Relaxed structures from a DFT study of the reaction PH3(g) + H* → PH2* + H2(g) (exchange with a surface group; the two bonds swap partners) at a surface Ge atom next to Si on H-covered Si(001)-2×1

They can include metastable forms and reference structures, such as a clean host or a free molecule. Learned potentials proposed many of the starting structures, and made any amorphous part.

A slab (GeH51PSi111), relaxed in r2SCAN+rVV10 with the first 64 atoms held:
164
Lattice="15.3748 0 0 0 15.3748 0 0 0 27.5" pbc="T T F"
H 1.922 0.789 6
H 5.766 0.789 6
H 9.609 0.789 6
H 13.453 0.789 6
H 1.922 3.055 6
H 5.766 3.055 6
H 9.609 3.055 6
H 13.453 3.055 6
H 1.922 4.633 6
H 5.766 4.633 6
H 9.609 4.633 6
H 13.453 4.633 6
H 1.922 6.899 6
H 5.766 6.899 6
H 9.609 6.899 6
H 13.453 6.899 6
H 1.922 8.476 6
H 5.766 8.476 6
H 9.609 8.476 6
H 13.453 8.476 6
H 1.922 10.742 6
H 5.766 10.742 6
H 9.609 10.742 6
H 13.453 10.742 6
H 1.922 12.32 6
H 5.766 12.32 6
H 9.609 12.32 6
H 13.453 12.32 6
H 1.922 14.586 6
H 5.766 14.586 6
H 9.609 14.586 6
H 13.453 14.586 6
Si 1.922 1.922 6.968
Si 5.766 1.922 6.968
Si 9.609 1.922 6.968
Si 13.453 1.922 6.968
Si 1.922 5.766 6.968
Si 5.766 5.766 6.968
Si 9.609 5.766 6.968
Si 13.453 5.766 6.968
Si 1.922 9.609 6.968
Si 5.766 9.609 6.968
Si 9.609 9.609 6.968
Si 13.453 9.609 6.968
Si 1.922 13.453 6.968
Si 5.766 13.453 6.968
Si 9.609 13.453 6.968
Si 13.453 13.453 6.968
Si 0 1.922 8.327
Si 3.844 1.922 8.327
Si 7.687 1.922 8.327
Si 11.531 1.922 8.327
Si 0 5.766 8.327
Si 3.844 5.766 8.327
Si 7.687 5.766 8.327
Si 11.531 5.766 8.327
Si 0 9.609 8.327
Si 3.844 9.609 8.327
Si 7.687 9.609 8.327
Si 11.531 9.609 8.327
Si 0 13.453 8.327
Si 3.844 13.453 8.327
Si 7.687 13.453 8.327
Si 11.531 13.453 8.327
Si 3.875 0.001 9.681
Si 7.655 0.001 9.681
Si 11.566 0 9.683
Si 15.341 0 9.684
Si 3.876 3.843 9.682
Si 7.656 3.843 9.683
Si 11.565 3.843 9.683
Si 15.342 3.843 9.683
Si 3.875 7.687 9.684
Si 7.657 7.688 9.684
Si 11.564 7.688 9.688
Si 15.339 7.688 9.686
Si 3.874 11.531 9.683
Si 7.658 11.53 9.685
Si 11.566 11.531 9.686
Si 15.341 11.531 9.686
Si 1.921 0.001 10.956
Si 9.61 0.001 10.954
Si 1.922 3.843 10.956
Si 9.611 3.843 10.957
Si 1.92 7.689 10.96
Si 9.609 7.69 10.964
Si 1.92 11.528 10.96
Si 9.613 11.527 10.962
Si 5.765 0.004 11.118
Si 5.765 3.841 11.12
Si 13.454 3.844 11.126
Si 5.766 7.685 11.121
Si 13.452 7.693 11.134
Si 5.765 11.533 11.119
Si 13.454 11.528 11.132
Si 13.453 15.373 11.128
Si 1.922 1.922 12.273
Si 9.61 1.921 12.272
Si 1.922 5.765 12.271
Si 9.606 5.763 12.274
Si 1.915 9.608 12.282
Si 9.617 9.61 12.288
Si 1.922 13.454 12.271
Si 9.609 13.455 12.269
Si 5.765 1.921 12.523
Si 13.453 1.922 12.528
Si 5.763 5.761 12.52
Si 13.453 5.765 12.528
Si 5.764 9.609 12.516
Si 13.453 9.613 12.548
Si 5.765 13.459 12.514
Si 13.453 13.45 12.531
Si 0.11 1.922 13.768
Si 3.735 1.922 13.765
Si 7.795 1.917 13.763
Si 11.421 1.922 13.767
Si 7.789 5.742 13.759
Si 0.112 5.764 13.765
Si 3.736 5.762 13.762
Si 11.42 5.762 13.766
Si 0.109 9.61 13.792
Si 3.74 9.607 13.759
Si 7.787 9.628 13.756
Si 11.425 9.613 13.8
Si 0.113 13.454 13.769
Si 3.74 13.459 13.757
Si 7.79 13.464 13.755
Si 11.417 13.455 13.767
Si 0.722 0.001 14.987
Si 3.13 0 14.984
Si 8.402 0 14.984
Si 10.81 0 14.986
Si 0.72 3.844 14.986
Si 3.128 3.844 14.985
Si 8.401 3.832 14.986
Si 10.809 3.842 14.987
Si 0.732 7.679 14.989
Si 3.138 7.685 14.981
Ge 8.389 7.685 15.018
Si 10.833 7.677 15
Si 0.748 11.538 14.985
Si 3.15 11.534 14.974
Si 8.378 11.546 14.975
Si 10.781 11.544 14.989
H 0.187 -0.001 16.382
H 3.668 -0.001 16.377
H 0.185 3.846 16.38
H 3.665 3.845 16.378
H 7.862 3.834 16.378
H 11.345 3.842 16.381
H 11.353 7.635 16.396
H 0.218 7.651 16.389
H 3.675 7.684 16.374
H 3.685 11.537 16.368
H 7.842 11.546 16.369
H 0.262 11.566 16.396
H 11.262 11.591 16.4
H 7.862 15.373 16.376
H 11.345 15.373 16.381
H 7.833 7.683 16.45
P 13.424 9.927 17.234
H 13.412 11.237 17.774
H 12.393 9.465 18.093
H 14.467 9.483 18.088

A slab (GeH51PSi111), relaxed in r2SCAN+rVV10 with the first 64 atoms held:
164
Lattice="15.3748 0 0 0 15.3748 0 0 0 27.5" pbc="T T F"
H 1.922 0.789 6
H 5.766 0.789 6
H 9.609 0.789 6
H 13.453 0.789 6
H 1.922 3.055 6
H 5.766 3.055 6
H 9.609 3.055 6
H 13.453 3.055 6
H 1.922 4.633 6
H 5.766 4.633 6
H 9.609 4.633 6
H 13.453 4.633 6
H 1.922 6.899 6
H 5.766 6.899 6
H 9.609 6.899 6
H 13.453 6.899 6
H 1.922 8.476 6
H 5.766 8.476 6
H 9.609 8.476 6
H 13.453 8.476 6
H 1.922 10.742 6
H 5.766 10.742 6
H 9.609 10.742 6
H 13.453 10.742 6
H 1.922 12.32 6
H 5.766 12.32 6
H 9.609 12.32 6
H 13.453 12.32 6
H 1.922 14.586 6
H 5.766 14.586 6
H 9.609 14.586 6
H 13.453 14.586 6
Si 1.922 1.922 6.968
Si 5.766 1.922 6.968
Si 9.609 1.922 6.968
Si 13.453 1.922 6.968
Si 1.922 5.766 6.968
Si 5.766 5.766 6.968
Si 9.609 5.766 6.968
Si 13.453 5.766 6.968
Si 1.922 9.609 6.968
Si 5.766 9.609 6.968
Si 9.609 9.609 6.968
Si 13.453 9.609 6.968
Si 1.922 13.453 6.968
Si 5.766 13.453 6.968
Si 9.609 13.453 6.968
Si 13.453 13.453 6.968
Si 0 1.922 8.327
Si 3.844 1.922 8.327
Si 7.687 1.922 8.327
Si 11.531 1.922 8.327
Si 0 5.766 8.327
Si 3.844 5.766 8.327
Si 7.687 5.766 8.327
Si 11.531 5.766 8.327
Si 0 9.609 8.327
Si 3.844 9.609 8.327
Si 7.687 9.609 8.327
Si 11.531 9.609 8.327
Si 0 13.453 8.327
Si 3.844 13.453 8.327
Si 7.687 13.453 8.327
Si 11.531 13.453 8.327
Si 3.876 0 9.683
Si 7.654 0.001 9.683
Si 11.566 0 9.682
Si 15.343 0 9.683
Si 3.876 3.843 9.683
Si 7.655 3.843 9.683
Si 11.565 3.843 9.682
Si 15.343 3.843 9.683
Si 3.878 7.688 9.686
Si 7.655 7.688 9.686
Si 11.561 7.688 9.687
Si 15.34 7.688 9.685
Si 3.877 11.531 9.684
Si 7.656 11.53 9.686
Si 11.564 11.53 9.685
Si 15.342 11.531 9.684
Si 1.922 0 10.958
Si 9.61 0.002 10.953
Si 1.922 3.843 10.958
Si 9.611 3.843 10.954
Si 1.921 7.688 10.958
Si 9.607 7.692 10.966
Si 1.922 11.531 10.958
Si 9.611 11.528 10.962
Si 5.764 0 11.123
Si 13.454 0 11.124
Si 5.764 3.842 11.123
Si 13.454 3.842 11.123
Si 5.768 7.689 11.129
Si 13.451 7.689 11.128
Si 5.766 11.531 11.126
Si 13.453 11.531 11.126
Si 1.922 1.921 12.274
Si 9.61 1.922 12.271
Si 1.921 5.765 12.273
Si 9.608 5.762 12.271
Si 1.921 9.609 12.274
Si 9.608 9.612 12.292
Si 1.922 13.453 12.274
Si 9.611 13.456 12.266
Si 5.765 1.921 12.526
Si 13.453 1.922 12.526
Si 5.762 5.762 12.524
Si 13.453 5.763 12.523
Si 5.767 9.612 12.534
Si 13.449 9.612 12.533
Si 5.765 13.454 12.524
Si 13.454 13.454 12.525
Si 0.109 1.921 13.767
Si 3.735 1.921 13.767
Si 7.797 1.916 13.764
Si 11.422 1.922 13.766
Si 7.793 5.741 13.756
Si 0.108 5.765 13.766
Si 3.733 5.765 13.767
Si 11.423 5.762 13.761
Si 0.108 9.61 13.767
Si 3.733 9.609 13.768
Si 7.793 9.633 13.785
Si 11.423 9.614 13.789
Si 0.109 13.453 13.767
Si 3.735 13.453 13.767
Si 7.799 13.459 13.756
Si 11.421 13.453 13.76
Si 0.718 0 14.986
Si 3.126 0 14.986
Si 10.814 -0.001 14.982
Si 0.717 3.843 14.986
Si 3.125 3.843 14.986
Si 8.404 3.833 14.984
Si 10.812 3.843 14.984
Si 0.716 7.687 14.985
Si 3.125 7.686 14.986
Ge 8.402 7.675 15.026
Si 10.85 7.677 15
Si 0.717 11.531 14.987
Si 3.125 11.531 14.987
Si 10.814 11.545 15
Si 8.405 11.556 14.998
Si 8.406 15.373 14.981
H 0.183 0 16.38
H 3.661 0 16.38
H 0.182 3.843 16.38
H 3.66 3.844 16.38
H 7.866 3.839 16.377
H 11.347 3.845 16.378
H 11.414 7.643 16.38
H 0.182 7.686 16.38
H 3.659 7.685 16.381
H 0.182 11.532 16.381
H 3.662 11.531 16.381
H 7.843 11.595 16.38
H 11.37 11.581 16.384
H 7.869 15.37 16.375
H 11.349 15.372 16.376
H 7.827 7.635 16.451
P 9.472 9.491 18.202
H 9.686 8.208 18.768
H 8.178 9.622 18.767
H 10.105 10.169 19.278

A slab (GeH51PSi111), relaxed in r2SCAN+rVV10 with the first 64 atoms held:
164
Lattice="15.3748 0 0 0 15.3748 0 0 0 27.5" pbc="T T F"
H 1.922 0.789 6
H 5.766 0.789 6
H 9.609 0.789 6
H 13.453 0.789 6
H 1.922 3.055 6
H 5.766 3.055 6
H 9.609 3.055 6
H 13.453 3.055 6
H 1.922 4.633 6
H 5.766 4.633 6
H 9.609 4.633 6
H 13.453 4.633 6
H 1.922 6.899 6
H 5.766 6.899 6
H 9.609 6.899 6
H 13.453 6.899 6
H 1.922 8.476 6
H 5.766 8.476 6
H 9.609 8.476 6
H 13.453 8.476 6
H 1.922 10.742 6
H 5.766 10.742 6
H 9.609 10.742 6
H 13.453 10.742 6
H 1.922 12.32 6
H 5.766 12.32 6
H 9.609 12.32 6
H 13.453 12.32 6
H 1.922 14.586 6
H 5.766 14.586 6
H 9.609 14.586 6
H 13.453 14.586 6
Si 1.922 1.922 6.968
Si 5.766 1.922 6.968
Si 9.609 1.922 6.968
Si 13.453 1.922 6.968
Si 1.922 5.766 6.968
Si 5.766 5.766 6.968
Si 9.609 5.766 6.968
Si 13.453 5.766 6.968
Si 1.922 9.609 6.968
Si 5.766 9.609 6.968
Si 9.609 9.609 6.968
Si 13.453 9.609 6.968
Si 1.922 13.453 6.968
Si 5.766 13.453 6.968
Si 9.609 13.453 6.968
Si 13.453 13.453 6.968
Si 0 1.922 8.327
Si 3.844 1.922 8.327
Si 7.687 1.922 8.327
Si 11.531 1.922 8.327
Si 0 5.766 8.327
Si 3.844 5.766 8.327
Si 7.687 5.766 8.327
Si 11.531 5.766 8.327
Si 0 9.609 8.327
Si 3.844 9.609 8.327
Si 7.687 9.609 8.327
Si 11.531 9.609 8.327
Si 0 13.453 8.327
Si 3.844 13.453 8.327
Si 7.687 13.453 8.327
Si 11.531 13.453 8.327
Si 3.876 0 9.683
Si 7.654 0 9.683
Si 11.565 0 9.683
Si 15.342 0 9.684
Si 3.876 3.843 9.683
Si 7.655 3.844 9.684
Si 11.565 3.843 9.683
Si 15.342 3.843 9.684
Si 3.877 7.688 9.685
Si 7.655 7.688 9.685
Si 11.561 7.688 9.686
Si 15.341 7.688 9.685
Si 3.876 11.531 9.683
Si 7.655 11.531 9.685
Si 11.564 11.531 9.684
Si 15.342 11.531 9.684
Si 1.922 0 10.958
Si 9.61 0.001 10.955
Si 1.922 3.844 10.958
Si 9.611 3.843 10.957
Si 1.921 7.687 10.958
Si 9.607 7.689 10.964
Si 1.922 11.531 10.958
Si 9.611 11.53 10.96
Si 5.764 0.001 11.124
Si 13.453 0 11.126
Si 5.764 3.842 11.123
Si 13.454 3.843 11.125
Si 5.766 7.688 11.128
Si 13.451 7.688 11.128
Si 5.765 11.532 11.125
Si 13.453 11.532 11.125
Si 1.922 1.922 12.274
Si 9.61 1.921 12.273
Si 1.921 5.766 12.274
Si 9.609 5.763 12.275
Si 1.921 9.609 12.274
Si 9.606 9.611 12.283
Si 1.922 13.453 12.274
Si 9.611 13.455 12.269
Si 5.764 1.921 12.526
Si 13.453 1.922 12.527
Si 5.762 5.762 12.525
Si 13.453 5.763 12.526
Si 5.763 9.612 12.529
Si 13.451 9.612 12.529
Si 5.764 13.454 12.524
Si 13.453 13.453 12.527
Si 0.109 1.922 13.767
Si 3.734 1.922 13.767
Si 7.796 1.917 13.764
Si 11.421 1.922 13.767
Si 7.793 5.741 13.759
Si 0.109 5.765 13.767
Si 3.733 5.765 13.768
Si 11.423 5.762 13.768
Si 0.108 9.61 13.768
Si 3.733 9.61 13.768
Si 7.791 9.632 13.772
Si 11.422 9.612 13.775
Si 0.109 13.453 13.767
Si 3.734 13.453 13.767
Si 7.797 13.461 13.758
Si 11.421 13.455 13.765
Si 0.718 0 14.987
Si 3.126 0 14.987
Si 8.405 0 14.984
Si 10.812 0 14.986
Si 0.717 3.844 14.987
Si 3.125 3.843 14.987
Si 8.403 3.832 14.988
Si 10.811 3.841 14.989
Si 0.717 7.687 14.987
Si 3.126 7.687 14.987
Ge 8.4 7.681 15.021
Si 10.847 7.684 14.997
Si 0.717 11.531 14.987
Si 3.126 11.532 14.987
Si 10.81 11.538 14.99
Si 8.4 11.55 14.989
H 0.182 0 16.381
H 3.661 0 16.381
H 11.348 -0.001 16.38
H 0.182 3.843 16.381
H 3.661 3.844 16.381
H 7.863 3.836 16.38
H 11.347 3.84 16.382
H 0.182 7.687 16.381
H 3.661 7.687 16.381
H 11.395 7.678 16.385
H 0.182 11.531 16.381
H 3.662 11.531 16.381
H 11.349 11.548 16.383
H 7.855 11.567 16.378
H 7.866 15.371 16.377
H 7.838 7.658 16.451
H 9.627 9.741 17.49
H 7.864 9.537 18.52
P 9.222 9.187 18.733
H 9.495 10.391 19.434

A slab (GeH49PSi111), relaxed in r2SCAN+rVV10 with the first 64 atoms held:
162
Lattice="15.3748 0 0 0 15.3748 0 0 0 27.5" pbc="T T F"
H 1.922 0.789 6
H 5.766 0.789 6
H 9.609 0.789 6
H 13.453 0.789 6
H 1.922 3.055 6
H 5.766 3.055 6
H 9.609 3.055 6
H 13.453 3.055 6
H 1.922 4.633 6
H 5.766 4.633 6
H 9.609 4.633 6
H 13.453 4.633 6
H 1.922 6.899 6
H 5.766 6.899 6
H 9.609 6.899 6
H 13.453 6.899 6
H 1.922 8.476 6
H 5.766 8.476 6
H 9.609 8.476 6
H 13.453 8.476 6
H 1.922 10.742 6
H 5.766 10.742 6
H 9.609 10.742 6
H 13.453 10.742 6
H 1.922 12.32 6
H 5.766 12.32 6
H 9.609 12.32 6
H 13.453 12.32 6
H 1.922 14.586 6
H 5.766 14.586 6
H 9.609 14.586 6
H 13.453 14.586 6
Si 1.922 1.922 6.968
Si 5.766 1.922 6.968
Si 9.609 1.922 6.968
Si 13.453 1.922 6.968
Si 1.922 5.766 6.968
Si 5.766 5.766 6.968
Si 9.609 5.766 6.968
Si 13.453 5.766 6.968
Si 1.922 9.609 6.968
Si 5.766 9.609 6.968
Si 9.609 9.609 6.968
Si 13.453 9.609 6.968
Si 1.922 13.453 6.968
Si 5.766 13.453 6.968
Si 9.609 13.453 6.968
Si 13.453 13.453 6.968
Si 0 1.922 8.327
Si 3.844 1.922 8.327
Si 7.687 1.922 8.327
Si 11.531 1.922 8.327
Si 0 5.766 8.327
Si 3.844 5.766 8.327
Si 7.687 5.766 8.327
Si 11.531 5.766 8.327
Si 0 9.609 8.327
Si 3.844 9.609 8.327
Si 7.687 9.609 8.327
Si 11.531 9.609 8.327
Si 0 13.453 8.327
Si 3.844 13.453 8.327
Si 7.687 13.453 8.327
Si 11.531 13.453 8.327
Si 3.876 0 9.684
Si 7.654 0 9.684
Si 11.565 0 9.684
Si 15.342 0 9.684
Si 3.876 3.843 9.683
Si 7.655 3.844 9.685
Si 11.565 3.843 9.683
Si 15.343 3.843 9.684
Si 3.877 7.687 9.685
Si 7.654 7.687 9.685
Si 11.562 7.687 9.686
Si 15.341 7.687 9.685
Si 3.876 11.532 9.683
Si 7.655 11.531 9.685
Si 11.565 11.532 9.683
Si 15.342 11.531 9.684
Si 1.922 0 10.958
Si 9.61 0 10.957
Si 1.922 3.844 10.958
Si 9.612 3.843 10.958
Si 1.922 7.687 10.958
Si 9.607 7.687 10.962
Si 1.922 11.531 10.958
Si 9.612 11.531 10.957
Si 5.765 0 11.125
Si 13.453 0 11.126
Si 5.765 3.843 11.125
Si 13.454 3.842 11.124
Si 5.766 7.687 11.127
Si 13.452 7.687 11.127
Si 5.764 11.533 11.123
Si 13.454 11.532 11.124
Si 1.922 1.922 12.274
Si 9.61 1.921 12.273
Si 1.922 5.766 12.274
Si 9.611 5.764 12.277
Si 1.921 9.609 12.274
Si 9.609 9.611 12.276
Si 1.921 13.453 12.274
Si 9.61 13.453 12.273
Si 5.765 1.921 12.527
Si 13.453 1.922 12.528
Si 5.763 5.764 12.527
Si 13.453 5.762 12.526
Si 5.761 9.612 12.525
Si 13.452 9.612 12.526
Si 5.764 13.454 12.526
Si 13.453 13.453 12.528
Si 0.109 1.922 13.768
Si 3.734 1.922 13.768
Si 7.797 1.917 13.765
Si 11.421 1.922 13.768
Si 7.795 5.741 13.761
Si 0.109 5.764 13.767
Si 3.734 5.765 13.769
Si 11.425 5.76 13.77
Si 0.108 9.61 13.767
Si 3.733 9.61 13.769
Si 7.79 9.633 13.757
Si 11.424 9.612 13.769
Si 0.109 13.453 13.768
Si 3.734 13.453 13.768
Si 7.796 13.458 13.764
Si 11.421 13.453 13.768
Si 0.717 0 14.987
Si 3.126 0 14.987
Si 8.405 0 14.986
Si 10.813 0 14.987
Si 0.717 3.843 14.988
Si 3.126 3.843 14.988
Si 8.403 3.832 14.992
Si 10.811 3.84 14.992
Si 0.713 7.687 14.985
Si 3.121 7.688 14.986
Ge 8.395 7.688 15.025
Si 10.845 7.686 14.99
Si 0.717 11.531 14.988
Si 3.125 11.532 14.988
Si 8.401 11.542 14.985
Si 10.81 11.533 14.989
H 0.182 0 16.381
H 3.661 0 16.381
H 7.867 -0.001 16.379
H 11.348 -0.001 16.381
H 0.181 3.843 16.381
H 3.662 3.844 16.382
H 7.862 3.831 16.383
H 11.349 3.839 16.385
H 0.18 7.687 16.38
H 3.648 7.688 16.384
H 11.38 7.689 16.385
H 0.181 11.531 16.381
H 3.661 11.532 16.382
H 7.863 11.541 16.379
H 11.343 11.534 16.384
H 6.253 7.738 16.846
P 7.612 7.549 17.222
H 7.805 8.934 17.483
